Relaxed structures: P42/mnm SnO2(100) on Ia-3 Sc2O3(100)

6 cells of SnO2(100) on 1 of Sc2O3(100), with [010] along [001]; the film is strained by +3.5% and +2.4% in the plane and −3.8% along its normal. The learned potential PET-MAD placed the film on the substrate, for up to three pairs of terminations. DFT then relaxed up to 6 Å on each side of the interface, with the rest of the substrate held and the rest of the film rigid, and the same atoms of each slab alone.

The interface (192 O, 64 Sc and 48 Sn atoms), relaxed in r2SCAN+rVV10:
304
Lattice="9.8413 0 0 0 9.8413 0 0 0 53.76" pbc="T T F"
O 8.388 6.138 6.779
Sc 9.37 7.322 7.942
Sc 4.569 7.184 7.969
Sc 7.641 4.934 8.157
Sc 2.415 0.118 8.297
O 1.343 8.156 8.491
O 3.66 1.528 8.784
O 8.879 3.501 8.847
O 6.145 6.564 8.761
O 3.496 5.941 8.88
O 8.446 8.693 8.941
O 6.584 0.968 8.976
O 3.908 8.7 8.994
O 6.215 3.91 9.238
O 1.175 1.056 9.396
O 8.749 6.106 9.436
Sc 5.095 0.454 9.99
Sc 7.415 2.397 9.95
Sc 5.031 5.153 10.182
Sc 2.434 7.289 10.171
Sc 7.355 7.495 10.243
Sc 9.763 9.535 10.23
Sc 2.573 2.319 10.279
Sc 9.694 4.529 10.34
O 3.891 3.724 11.123
O 1.097 6.072 11.093
O 5.934 8.697 11.122
O 8.801 1.177 11.155
O 1.532 8.728 11.401
O 3.427 1.044 11.49
O 1.197 3.401 11.451
O 8.313 3.835 11.536
O 6.449 6.015 11.474
O 3.746 6.428 11.545
O 6.106 1.559 11.551
O 8.649 8.365 11.635
Sc 7.33 0.061 12.286
Sc 2.495 4.914 12.272
Sc 4.619 2.433 12.636
Sc 9.478 2.442 12.639
Sc 0.35 7.385 12.636
Sc 5.262 7.389 12.617
Sc 7.369 4.925 12.995
Sc 2.473 9.826 12.973
O 1.17 1.522 13.689
O 6.091 3.399 13.689
O 8.671 6.442 13.689
O 3.75 8.32 13.689
O 8.32 1.066 13.793
O 3.399 3.855 13.793
O 1.522 5.987 13.793
O 6.442 8.775 13.793
O 3.855 1.17 14.144
O 8.775 3.75 14.144
O 5.987 6.091 14.144
O 1.066 8.671 14.144
Sc 0 0.351 15.083
Sc 2.46 2.46 15.083
Sc 7.381 2.46 15.083
Sc 4.921 4.57 15.083
Sc 0 5.272 15.083
Sc 2.46 7.381 15.083
Sc 7.381 7.381 15.083
Sc 4.921 9.49 15.083
O 5.987 1.17 16.022
O 1.066 3.75 16.022
O 3.855 6.091 16.022
O 8.775 8.671 16.022
O 1.522 1.066 16.373
O 6.442 3.855 16.373
O 8.32 5.987 16.373
O 3.399 8.775 16.373
O 8.671 1.522 16.478
O 3.75 3.399 16.478
O 1.17 6.442 16.478
O 6.091 8.32 16.478
Sc 7.381 0 17.192
Sc 2.46 4.921 17.192
Sc 0.351 2.46 17.544
Sc 5.272 2.46 17.544
Sc 4.57 7.381 17.544
Sc 9.49 7.381 17.544
Sc 2.46 0 17.895
Sc 7.381 4.921 17.895
O 3.75 1.522 18.61
O 8.671 3.399 18.61
O 6.091 6.442 18.61
O 1.17 8.32 18.61
O 6.442 1.066 18.714
O 1.522 3.855 18.714
O 3.399 5.987 18.714
O 8.32 8.775 18.714
O 1.066 1.17 19.065
O 5.987 3.75 19.065
O 8.775 6.091 19.065
O 3.855 8.671 19.065
Sc 4.921 0.351 20.004
Sc 2.46 2.46 20.004
Sc 7.381 2.46 20.004
Sc 0 4.57 20.004
Sc 4.921 5.272 20.004
Sc 2.46 7.381 20.004
Sc 7.381 7.381 20.004
Sc 0 9.49 20.004
O 8.775 1.17 20.943
O 3.855 3.75 20.943
O 1.066 6.091 20.943
O 5.987 8.671 20.943
O 3.399 1.066 21.294
O 8.32 3.855 21.294
O 6.442 5.987 21.294
O 1.522 8.775 21.294
O 6.091 1.522 21.398
O 1.17 3.399 21.398
O 3.75 6.442 21.398
O 8.671 8.32 21.398
Sc 7.375 0.02 22.113
Sc 2.474 4.916 22.099
Sc 4.575 2.454 22.477
Sc 9.484 2.462 22.467
Sc 0.359 7.406 22.462
Sc 5.232 7.4 22.453
Sc 7.37 4.92 22.825
Sc 2.495 9.811 22.818
O 1.186 1.518 23.509
O 6.101 3.403 23.547
O 3.745 8.316 23.526
O 8.303 1.107 23.635
O 3.396 3.832 23.612
O 1.521 5.999 23.566
O 8.671 6.419 23.636
O 6.407 8.8 23.596
O 5.981 6.098 23.948
O 1.053 8.696 23.929
O 3.905 1.169 24.002
O 8.766 3.765 24.017
Sc 0.158 5.315 24.803
Sc 7.284 7.505 24.793
Sc 0.049 0.36 24.909
Sc 2.481 2.401 24.881
Sc 7.395 2.508 24.942
Sc 4.889 4.637 24.916
Sc 2.427 7.48 25.053
Sc 4.819 9.412 25.086
O 8.7 8.72 25.613
O 3.67 5.992 25.686
O 1.085 3.774 25.791
O 5.997 1.107 26.109
O 3.263 8.916 26.106
O 1.075 6.391 26.25
O 1.456 1.185 26.255
O 8.669 1.56 26.313
O 3.711 3.362 26.276
O 6.38 3.828 26.275
O 6.199 8.27 26.285
Sc 7.512 9.635 26.81
Sc 2.397 5.042 26.889
Sc 0.425 2.496 27.197
Sc 5.193 2.564 27.168
O 1.611 3.753 28.457
O 3.658 5.639 28.72
O 8.392 9.096 28.719
O 8.698 5.732 28.789
O 8.813 2.397 28.93
O 4.146 2.285 29.017
O 4.012 8.91 28.955
Sn 3.03 3.949 29.816
Sn 3.274 7.271 29.841
Sn 3.311 0.659 29.915
Sn 8.216 4.1 29.877
Sn 8.097 7.325 29.864
Sn 8.094 0.797 30.032
O 7.019 2.433 30.689
O 7.065 5.655 30.743
O 2.125 8.9 30.698
O 2.226 2.224 30.795
O 2.206 5.701 30.809
O 7.134 8.924 30.851
O 4.616 4.018 31.227
O 9.615 7.312 31.206
O 4.739 0.685 31.33
O 9.64 0.725 31.268
O 9.664 4.009 31.267
O 4.731 7.277 31.258
Sn 0.75 2.354 32.204
Sn 5.577 2.39 32.161
Sn 5.588 5.621 32.165
Sn 0.727 5.663 32.181
Sn 0.72 8.912 32.183
Sn 5.647 8.904 32.245
O 1.622 0.699 33.115
O 6.579 0.753 33.078
O 1.645 4 33.085
O 6.539 3.997 33.077
O 1.607 7.295 33.119
O 6.538 7.252 33.118
O 4.066 2.36 33.538
O 9.01 2.365 33.523
O 4.069 5.643 33.543
O 9.003 5.643 33.519
O 4.073 8.915 33.544
O 8.993 8.919 33.522
Sn 3.169 0.72 34.465
Sn 8.09 0.72 34.465
Sn 3.169 4 34.465
Sn 8.09 4 34.465
Sn 3.169 7.28 34.465
Sn 8.09 7.28 34.465
O 2.271 2.359 35.4
O 7.191 2.359 35.4
O 2.271 5.639 35.4
O 7.191 5.639 35.4
O 2.271 8.92 35.4
O 7.191 8.92 35.4
O 4.732 0.719 35.814
O 9.653 0.719 35.814
O 4.732 4 35.814
O 9.653 4 35.814
O 4.732 7.28 35.814
O 9.653 7.28 35.814
Sn 0.708 2.36 36.75
Sn 5.628 2.36 36.75
Sn 0.708 5.64 36.75
Sn 5.628 5.64 36.75
Sn 0.708 8.921 36.75
Sn 5.628 8.921 36.75
O 1.607 0.72 37.684
O 6.528 0.72 37.684
O 1.607 4.001 37.684
O 6.528 4.001 37.684
O 1.607 7.281 37.684
O 6.528 7.281 37.684
O 4.066 2.36 38.102
O 8.987 2.36 38.102
O 4.066 5.64 38.102
O 8.987 5.64 38.102
O 4.066 8.921 38.102
O 8.987 8.921 38.102
Sn 3.169 0.72 39.037
Sn 8.09 0.72 39.037
Sn 3.169 4 39.037
Sn 8.09 4 39.037
Sn 3.169 7.28 39.037
Sn 8.09 7.28 39.037
O 2.271 2.359 39.972
O 7.191 2.359 39.972
O 2.271 5.639 39.972
O 7.191 5.639 39.972
O 2.271 8.92 39.972
O 7.191 8.92 39.972
O 4.732 0.719 40.387
O 9.653 0.719 40.387
O 4.732 4 40.387
O 9.653 4 40.387
O 4.732 7.28 40.387
O 9.653 7.28 40.387
Sn 0.708 2.36 41.323
Sn 5.628 2.36 41.323
Sn 0.708 5.64 41.323
Sn 5.628 5.64 41.323
Sn 0.708 8.921 41.323
Sn 5.628 8.921 41.323
O 1.618 0.72 42.244
O 6.538 0.72 42.244
O 1.618 4 42.244
O 6.538 4 42.244
O 1.618 7.281 42.244
O 6.538 7.281 42.244
O 4.085 2.358 42.688
O 9.006 2.358 42.688
O 4.085 5.638 42.688
O 9.006 5.638 42.688
O 4.085 8.919 42.688
O 9.006 8.919 42.688
Sn 3.165 0.718 43.604
Sn 8.086 0.718 43.604
Sn 3.165 3.998 43.604
Sn 8.086 3.998 43.604
Sn 3.165 7.279 43.604
Sn 8.086 7.279 43.604
O 2.231 2.357 44.511
O 7.152 2.357 44.511
O 2.231 5.638 44.511
O 7.152 5.638 44.511
O 2.231 8.918 44.511
O 7.152 8.918 44.511
O 4.596 0.718 45.05
O 9.516 0.718 45.05
O 4.596 3.999 45.05
O 9.516 3.999 45.05
O 4.596 7.279 45.05
O 9.516 7.279 45.05
Sn 0.771 2.357 45.923
Sn 5.692 2.357 45.923
Sn 0.771 5.637 45.923
Sn 5.692 5.637 45.923
Sn 0.771 8.917 45.923
Sn 5.692 8.917 45.923
O 1.335 0.717 46.949
O 6.256 0.717 46.949
O 1.335 3.998 46.949
O 6.256 3.998 46.949
O 1.335 7.278 46.949
O 6.256 7.278 46.949

The strained slab of P42/mnm SnO2(100) alone (96 O and 48 Sn atoms), relaxed in r2SCAN+rVV10:
144
Lattice="9.8413 0 0 0 9.8413 0 0 0 32" pbc="T T F"
O 3.835 2.364 6.958
O 8.755 2.364 6.958
O 3.834 5.645 6.958
O 8.755 5.645 6.958
O 3.834 8.925 6.958
O 8.755 8.925 6.958
Sn 3.262 0.724 7.98
Sn 8.182 0.724 7.98
Sn 3.262 4.005 7.98
Sn 8.182 4.004 7.979
Sn 3.262 7.285 7.98
Sn 8.182 7.285 7.98
O 2.155 2.364 8.848
O 7.075 2.364 8.848
O 2.155 5.644 8.849
O 7.076 5.644 8.848
O 2.155 8.925 8.848
O 7.075 8.924 8.848
O 4.712 0.723 9.39
O 9.632 0.723 9.391
O 4.712 4.004 9.39
O 9.632 4.004 9.391
O 4.712 7.284 9.391
O 9.633 7.284 9.39
Sn 0.73 2.363 10.297
Sn 5.651 2.363 10.297
Sn 0.73 5.644 10.297
Sn 5.651 5.644 10.297
Sn 0.73 8.924 10.297
Sn 5.651 8.924 10.297
O 1.651 0.723 11.211
O 6.572 0.723 11.211
O 1.651 4.003 11.211
O 6.572 4.003 11.211
O 1.651 7.284 11.211
O 6.571 7.284 11.211
O 4.103 2.363 11.651
O 9.023 2.363 11.65
O 4.103 5.643 11.651
O 9.023 5.643 11.65
O 4.103 8.924 11.65
O 9.023 8.924 11.65
Sn 3.192 0.723 12.572
Sn 8.113 0.723 12.572
Sn 3.192 4.003 12.572
Sn 8.113 4.003 12.572
Sn 3.192 7.284 12.572
Sn 8.113 7.284 12.572
O 2.294 2.362 13.508
O 7.215 2.362 13.508
O 2.294 5.643 13.508
O 7.215 5.643 13.508
O 2.294 8.923 13.508
O 7.215 8.923 13.508
O 4.755 0.723 13.922
O 9.676 0.723 13.922
O 4.755 4.003 13.922
O 9.676 4.003 13.922
O 4.755 7.283 13.922
O 9.676 7.283 13.922
Sn 0.731 2.363 14.858
Sn 5.651 2.363 14.858
Sn 0.731 5.644 14.858
Sn 5.651 5.644 14.858
Sn 0.731 8.924 14.858
Sn 5.651 8.924 14.858
O 1.63 0.724 15.792
O 6.551 0.724 15.792
O 1.63 4.004 15.792
O 6.551 4.004 15.792
O 1.63 7.284 15.792
O 6.551 7.284 15.792
O 4.089 2.363 16.209
O 9.01 2.363 16.209
O 4.089 5.643 16.209
O 9.01 5.643 16.209
O 4.089 8.924 16.209
O 9.01 8.924 16.209
Sn 3.192 0.723 17.145
Sn 8.113 0.723 17.145
Sn 3.192 4.003 17.145
Sn 8.113 4.003 17.145
Sn 3.192 7.284 17.145
Sn 8.113 7.284 17.145
O 2.294 2.362 18.08
O 7.215 2.362 18.08
O 2.294 5.643 18.08
O 7.215 5.643 18.08
O 2.294 8.923 18.08
O 7.215 8.923 18.08
O 4.755 0.723 18.494
O 9.676 0.723 18.494
O 4.755 4.003 18.494
O 9.676 4.003 18.494
O 4.755 7.283 18.494
O 9.676 7.283 18.494
Sn 0.731 2.363 19.43
Sn 5.651 2.363 19.43
Sn 0.731 5.644 19.43
Sn 5.651 5.644 19.43
Sn 0.731 8.924 19.43
Sn 5.651 8.924 19.43
O 1.641 0.723 20.352
O 6.562 0.723 20.352
O 1.641 4.004 20.352
O 6.562 4.004 20.352
O 1.641 7.284 20.352
O 6.562 7.284 20.352
O 4.108 2.361 20.796
O 9.029 2.361 20.796
O 4.108 5.642 20.796
O 9.029 5.642 20.796
O 4.108 8.922 20.796
O 9.029 8.922 20.796
Sn 3.189 0.721 21.712
Sn 8.109 0.721 21.712
Sn 3.189 4.001 21.712
Sn 8.109 4.001 21.712
Sn 3.189 7.282 21.712
Sn 8.109 7.282 21.712
O 2.255 2.361 22.619
O 7.175 2.361 22.619
O 2.255 5.641 22.619
O 7.175 5.641 22.619
O 2.255 8.921 22.619
O 7.175 8.921 22.619
O 4.619 0.721 23.157
O 9.539 0.721 23.157
O 4.619 4.002 23.157
O 9.539 4.002 23.157
O 4.619 7.282 23.157
O 9.539 7.282 23.157
Sn 0.794 2.36 24.031
Sn 5.715 2.36 24.031
Sn 0.794 5.64 24.031
Sn 5.715 5.64 24.031
Sn 0.794 8.921 24.031
Sn 5.715 8.921 24.031
O 1.358 0.72 25.056
O 6.279 0.72 25.056
O 1.358 4.001 25.056
O 6.279 4.001 25.056
O 1.358 7.281 25.056
O 6.279 7.281 25.056
